Relaxed structures from a DFT study of V on Si's site at the extrinsic stacking fault on (111) in SiC (F-43m)

They can include metastable forms and reference structures, such as a clean host or a free molecule. Learned potentials proposed many of the starting structures, and made any amorphous part.

A guest at one site (C120Si119V, charge +1), relaxed in r2SCAN:
240
Lattice="9.2414 -5.3355 0 0 10.671 0 0 0 25.1666" pbc="T T T"
C 4.622 -2.667 1.879
C 7.701 -2.669 1.879
C 3.081 -0.031 1.869
C 6.167 -0.003 1.879
C 1.513 2.684 1.869
C 4.648 2.684 1.869
C 7.702 2.667 1.879
C 0.001 5.337 1.879
C 3.081 5.342 1.879
C 6.16 5.337 1.879
C 9.236 5.333 1.879
C 1.539 8.004 1.879
Si 6.161 -3.557 2.513
Si 9.221 -3.573 2.52
Si 4.645 -0.899 2.52
Si 7.708 -0.893 2.512
V 3.081 1.779 2.508
Si 6.182 1.763 2.52
Si 7.695 4.443 2.512
Si 1.544 4.473 2.52
Si 4.618 4.472 2.52
Si 0 7.114 2.513
Si 3.081 7.121 2.512
Si 1.516 9.772 2.52
C 6.161 -3.557 4.397
C 9.238 -3.558 4.398
C 4.624 -0.892 4.398
C 7.703 -0.89 4.396
C 3.081 1.779 4.428
C 6.165 1.778 4.398
C 7.7 4.446 4.396
C 1.539 4.45 4.398
C 4.622 4.45 4.398
C 0 7.114 4.397
C 3.081 7.116 4.396
C 1.538 9.779 4.398
Si 6.167 -1.782 5.033
Si 9.24 -1.777 5.032
Si 1.517 0.876 5.036
Si 4.645 0.876 5.036
Si 7.708 0.887 5.033
Si 3.081 3.585 5.036
Si 6.163 3.558 5.032
Si 9.236 3.553 5.033
Si 1.54 6.232 5.033
Si 4.622 6.232 5.033
Si 7.695 6.222 5.033
Si 3.081 8.89 5.032
C 7.7 -4.447 6.913
C 3.081 -1.778 6.912
C 6.162 -1.779 6.913
C 1.54 0.889 6.913
C 4.622 0.889 6.913
C 7.702 0.889 6.913
C 0.001 3.557 6.912
C 3.081 3.558 6.913
C 6.161 3.557 6.912
C 1.541 6.226 6.913
C 4.621 6.226 6.913
C -0.001 8.892 6.913
Si 4.621 -2.667 7.546
Si 7.702 -2.668 7.546
Si 3.081 -0.002 7.545
Si 6.165 -0.002 7.546
Si 1.539 2.669 7.545
Si 4.623 2.669 7.545
Si 7.701 2.667 7.546
Si 0.001 5.336 7.546
Si 3.081 5.341 7.546
Si 6.16 5.336 7.546
Si 9.237 5.333 7.546
Si 1.54 8.004 7.546
C 4.621 -2.667 9.426
C 7.702 -2.668 9.426
C 0 0 9.426
C 3.081 0.001 9.425
C 6.161 0 9.426
C 1.541 2.668 9.425
C 4.621 2.668 9.425
C 7.701 2.668 9.426
C 0 5.335 9.426
C 3.081 5.336 9.426
C 6.161 5.335 9.426
C 1.541 8.004 9.426
Si 6.161 -3.557 10.062
Si 1.541 -0.889 10.062
Si 4.621 -0.889 10.062
Si 7.702 -0.889 10.062
Si 0 1.779 10.062
Si 3.081 1.779 10.061
Si 6.161 1.779 10.062
Si 1.54 4.446 10.062
Si 4.621 4.446 10.062
Si 7.701 4.446 10.062
Si 0 7.114 10.062
Si 3.081 7.115 10.062
C 3.081 1.779 11.95
C 6.161 -3.557 11.95
C 1.541 -0.889 11.95
C 4.621 -0.889 11.95
C 7.701 -0.889 11.95
C 0 1.779 11.95
C 6.161 1.779 11.95
C 1.541 4.446 11.95
C 4.621 4.446 11.95
C 7.701 4.446 11.95
C 0 7.114 11.95
C 3.081 7.114 11.95
Si 4.621 -2.668 12.577
Si 7.701 -2.668 12.577
Si 0 0 12.577
Si 3.081 0 12.577
Si 6.161 0 12.577
Si 1.541 2.668 12.577
Si 4.621 2.668 12.577
Si 7.701 2.668 12.577
Si 0 5.336 12.577
Si 3.081 5.336 12.577
Si 6.161 5.336 12.577
Si 1.54 8.003 12.577
C 4.621 -2.668 14.462
C 7.701 -2.668 14.462
C 0 0 14.462
C 3.081 0 14.462
C 6.161 0 14.462
C 1.541 2.668 14.462
C 4.621 2.668 14.462
C 7.701 2.668 14.462
C 0 5.336 14.462
C 3.081 5.336 14.462
C 6.161 5.336 14.462
C 1.54 8.003 14.462
Si 7.701 -4.446 15.093
Si 3.081 -1.778 15.093
Si 6.161 -1.778 15.093
Si 1.54 0.889 15.093
Si 4.621 0.889 15.093
Si 7.701 0.889 15.093
Si 0 3.557 15.093
Si 3.081 3.557 15.093
Si 6.161 3.557 15.093
Si 1.54 6.225 15.093
Si 4.621 6.225 15.093
Si 0 8.893 15.093
C 7.701 -4.446 16.986
C 3.081 -1.778 16.986
C 6.161 -1.778 16.986
C 1.54 0.889 16.986
C 4.621 0.889 16.986
C 7.701 0.889 16.986
C 0 3.557 16.986
C 3.081 3.557 16.986
C 6.161 3.557 16.986
C 1.54 6.225 16.986
C 4.621 6.225 16.986
C 0 8.893 16.986
Si 4.621 -2.668 17.608
Si 7.701 -2.668 17.608
Si 0 0 17.608
Si 3.081 0 17.608
Si 6.161 0 17.608
Si 1.54 2.668 17.608
Si 4.621 2.668 17.608
Si 7.702 2.668 17.608
Si 0 5.336 17.608
Si 3.081 5.336 17.608
Si 6.161 5.336 17.608
Si 1.54 8.003 17.608
C 4.621 -2.668 19.499
C 7.701 -2.667 19.499
C 0 0 19.499
C 3.081 0 19.498
C 6.161 0 19.499
C 1.54 2.668 19.498
C 4.621 2.668 19.498
C 7.702 2.668 19.499
C 0 5.336 19.499
C 3.081 5.336 19.499
C 6.161 5.336 19.499
C 1.54 8.003 19.499
Si 6.161 -3.557 20.121
Si 1.54 -0.89 20.12
Si 4.621 -0.89 20.12
Si 7.701 -0.889 20.121
Si 0 1.779 20.12
Si 3.081 1.779 20.119
Si 6.162 1.779 20.12
Si 1.54 4.447 20.12
Si 4.621 4.447 20.12
Si 7.701 4.446 20.121
Si 0 7.114 20.121
Si 3.081 7.114 20.121
C 6.161 -3.557 22.015
C 1.54 -0.89 22.013
C 4.621 -0.89 22.013
C 7.701 -0.889 22.014
C -0.001 1.779 22.013
C 3.081 1.779 22.013
C 6.162 1.779 22.013
C 1.54 4.447 22.013
C 4.621 4.447 22.013
C 7.702 4.447 22.014
C 0 7.114 22.015
C 3.081 7.114 22.014
Si 7.7 -4.446 22.636
Si 3.081 -1.779 22.631
Si 6.162 -1.779 22.636
Si 1.539 0.888 22.628
Si 4.623 0.888 22.628
Si 7.702 0.889 22.636
Si 0 3.557 22.631
Si 3.081 3.559 22.628
Si 6.162 3.557 22.631
Si 1.54 6.226 22.636
Si 4.621 6.226 22.636
Si 0 8.892 22.636
C 7.701 -4.447 24.531
C 3.081 -1.78 24.529
C 6.162 -1.778 24.531
C 1.538 0.888 24.526
C 4.623 0.888 24.526
C 7.702 0.889 24.531
C -0.001 3.558 24.529
C 3.081 3.56 24.526
C 6.162 3.558 24.529
C 1.541 6.226 24.53
C 4.621 6.226 24.53
C -0.001 8.893 24.531
Si 3.081 0.002 25.126
Si 1.542 2.667 25.126
Si 4.619 2.667 25.126
Si 4.623 -2.667 25.153
Si 7.701 -2.67 25.153
Si 6.166 -0.002 25.152
Si 7.702 2.666 25.153
Si 0.002 5.337 25.153
Si 3.081 5.341 25.152
Si 6.16 5.337 25.153
Si 9.237 5.333 25.152
Si 1.538 8.004 25.153

A guest at one site (C120Si119V, charge +1), relaxed in r2SCAN:
240
Lattice="9.2414 -5.3355 0 0 10.671 0 0 0 25.1666" pbc="T T T"
Si 7.704 -2.641 0.004
Si 3.102 -0.016 0.004
Si 6.161 0 -0.002
Si 1.537 2.694 0.004
Si 7.677 2.658 0.004
Si 3.081 5.336 -0.002
Si 6.14 5.32 0.004
Si 1.565 7.993 0.004
C 4.622 -2.668 1.881
C 7.7 -2.664 1.883
C 0 0 1.913
C 3.085 0 1.883
C 6.161 0 1.882
C 1.542 2.672 1.883
C 4.619 2.667 1.881
C 7.699 2.665 1.883
C 0 5.337 1.881
C 3.081 5.336 1.882
C 6.157 5.335 1.883
C 1.543 8 1.883
Si 6.159 -3.556 2.517
Si 1.564 -0.903 2.521
Si 4.627 -0.892 2.518
Si 7.701 -0.882 2.518
Si 0 1.806 2.521
Si 3.083 1.78 2.517
Si 6.156 1.775 2.518
Si 4.615 4.444 2.518
Si 7.678 4.433 2.521
Si 1.541 4.453 2.518
Si 0 7.112 2.517
Si 3.086 7.11 2.518
C 6.162 -3.557 4.396
C 1.542 -0.89 4.398
C 4.622 -0.889 4.398
C 7.701 -0.888 4.398
C 0 1.78 4.398
C 3.08 1.779 4.397
C 6.16 1.778 4.398
C 1.54 4.448 4.398
C 4.62 4.446 4.398
C 7.7 4.446 4.398
C 0 7.115 4.396
C 3.082 7.114 4.398
Si 7.7 -4.445 5.03
Si 3.085 -1.781 5.032
Si 6.162 -1.778 5.031
Si 1.542 0.891 5.03
Si 4.621 0.889 5.031
Si 7.701 0.89 5.031
Si 0 3.562 5.032
Si 3.08 3.557 5.031
Si 6.157 3.555 5.032
Si 1.541 6.226 5.031
Si 4.621 6.224 5.031
Si 0 8.891 5.03
C 7.702 -4.446 6.911
C 3.081 -1.778 6.912
C 6.161 -1.778 6.912
C 1.54 0.889 6.911
C 4.621 0.89 6.912
C 7.701 0.89 6.912
C 0 3.557 6.912
C 3.08 3.557 6.912
C 6.161 3.557 6.912
C 1.54 6.225 6.912
C 4.621 6.225 6.912
C 0 8.893 6.911
Si 4.621 -2.668 7.543
Si 7.701 -2.667 7.543
Si 0 0 7.542
Si 3.081 0 7.543
Si 6.161 0 7.542
Si 1.541 2.668 7.543
Si 4.62 2.668 7.543
Si 7.701 2.668 7.543
Si 0 5.336 7.543
Si 3.081 5.336 7.542
Si 6.161 5.336 7.543
Si 1.54 8.004 7.543
C 4.621 -2.667 9.425
C 7.701 -2.668 9.425
C 0 0 9.425
C 3.08 0 9.425
C 6.161 0 9.425
C 1.54 2.668 9.425
C 4.621 2.668 9.425
C 7.701 2.668 9.425
C 0 5.336 9.425
C 3.081 5.336 9.425
C 6.161 5.336 9.425
C 1.54 8.004 9.425
Si 6.161 -3.557 10.059
Si 1.54 -0.889 10.059
Si 4.621 -0.889 10.059
Si 7.701 -0.889 10.059
Si 0 1.779 10.059
Si 3.081 1.779 10.059
Si 6.161 1.779 10.059
Si 1.54 4.447 10.059
Si 4.621 4.447 10.059
Si 7.701 4.447 10.059
Si 0 7.114 10.059
Si 3.081 7.114 10.059
C 6.161 -3.557 11.949
C 1.54 -0.889 11.949
C 4.621 -0.889 11.949
C 7.701 -0.889 11.949
C 0 1.779 11.95
C 3.081 1.779 11.949
C 6.161 1.779 11.949
C 1.54 4.446 11.949
C 4.621 4.447 11.949
C 7.701 4.447 11.949
C 0 7.114 11.949
C 3.08 7.114 11.949
Si 4.621 -2.667 12.574
Si 7.701 -2.668 12.574
Si 0 0 12.574
Si 3.081 0 12.574
Si 6.161 0 12.574
Si 1.54 2.668 12.574
Si 4.621 2.668 12.574
Si 7.701 2.668 12.574
Si 0 5.336 12.574
Si 3.081 5.336 12.574
Si 6.161 5.336 12.574
Si 1.54 8.004 12.574
C 4.621 -2.668 14.461
C 7.701 -2.667 14.461
C 0 0 14.461
C 3.081 0 14.461
C 6.161 0 14.461
C 1.54 2.668 14.461
C 4.621 2.668 14.461
C 7.701 2.668 14.461
C 0 5.336 14.461
C 3.08 5.336 14.461
C 6.161 5.336 14.461
C 1.54 8.003 14.461
Si 7.701 -4.446 15.09
Si 3.081 -1.778 15.09
Si 6.161 -1.778 15.09
Si 1.54 0.889 15.09
Si 4.621 0.89 15.09
Si 7.701 0.889 15.09
Si 0 3.557 15.09
Si 3.081 3.557 15.09
Si 6.161 3.557 15.09
Si 1.54 6.225 15.09
Si 4.621 6.225 15.09
Si 0 8.893 15.09
C 7.701 -4.446 16.985
C 3.08 -1.778 16.985
C 6.161 -1.778 16.986
C 1.54 0.889 16.985
C 4.621 0.89 16.986
C 7.701 0.889 16.986
C 0 3.557 16.986
C 3.081 3.557 16.986
C 6.161 3.557 16.985
C 1.54 6.225 16.986
C 4.62 6.225 16.986
C 0 8.892 16.985
Si 4.621 -2.668 17.605
Si 7.701 -2.667 17.604
Si 0 0 17.604
Si 3.081 0 17.604
Si 6.161 0 17.606
Si 1.541 2.668 17.604
Si 4.621 2.668 17.605
Si 7.701 2.667 17.604
Si 0 5.336 17.605
Si 3.08 5.336 17.606
Si 6.16 5.336 17.604
Si 1.54 8.003 17.604
C 4.62 -2.667 19.499
C 7.7 -2.667 19.497
C 0 0 19.497
C 3.081 0 19.497
C 6.161 0 19.499
C 1.541 2.669 19.497
C 4.621 2.668 19.499
C 7.701 2.667 19.497
C 0 5.335 19.499
C 3.08 5.336 19.499
C 6.16 5.336 19.497
C 1.541 8.002 19.497
Si 6.16 -3.557 20.116
Si 1.542 -0.89 20.112
Si 4.622 -0.889 20.12
Si 7.701 -0.888 20.12
Si 0 1.781 20.112
Si 3.081 1.779 20.116
Si 6.16 1.778 20.12
Si 1.54 4.447 20.12
Si 4.62 4.446 20.12
Si 7.699 4.445 20.112
Si 0 7.114 20.116
Si 3.081 7.113 20.12
C 6.16 -3.556 22.013
C 1.543 -0.891 22.01
C 4.621 -0.89 22.015
C 7.702 -0.888 22.015
C 0 1.781 22.01
C 3.081 1.779 22.013
C 6.16 1.779 22.015
C 1.54 4.447 22.015
C 4.62 4.446 22.015
C 7.699 4.445 22.01
C 0 7.113 22.013
C 3.081 7.114 22.015
Si 7.703 -4.447 22.61
Si 3.085 -1.781 22.636
Si 6.162 -1.777 22.638
Si 1.538 0.888 22.61
Si 4.621 0.887 22.638
Si 7.699 0.89 22.638
Si 0 3.562 22.636
Si 3.079 3.559 22.638
Si 6.157 3.555 22.636
Si 1.542 6.225 22.638
Si 4.62 6.223 22.638
Si 0 8.895 22.61
C 7.674 -4.43 24.52
C 3.086 -1.782 24.53
C 6.162 -1.777 24.531
C 1.568 0.905 24.52
C 4.621 0.888 24.531
C 7.7 0.89 24.531
C 0 3.563 24.53
C 3.08 3.558 24.531
C 6.156 3.554 24.53
C 1.542 6.225 24.531
C 4.62 6.224 24.531
C 0 8.861 24.52
Si 4.627 -2.671 25.163
V 0 0 25.159
Si 4.615 2.664 25.163
Si 0 5.343 25.163
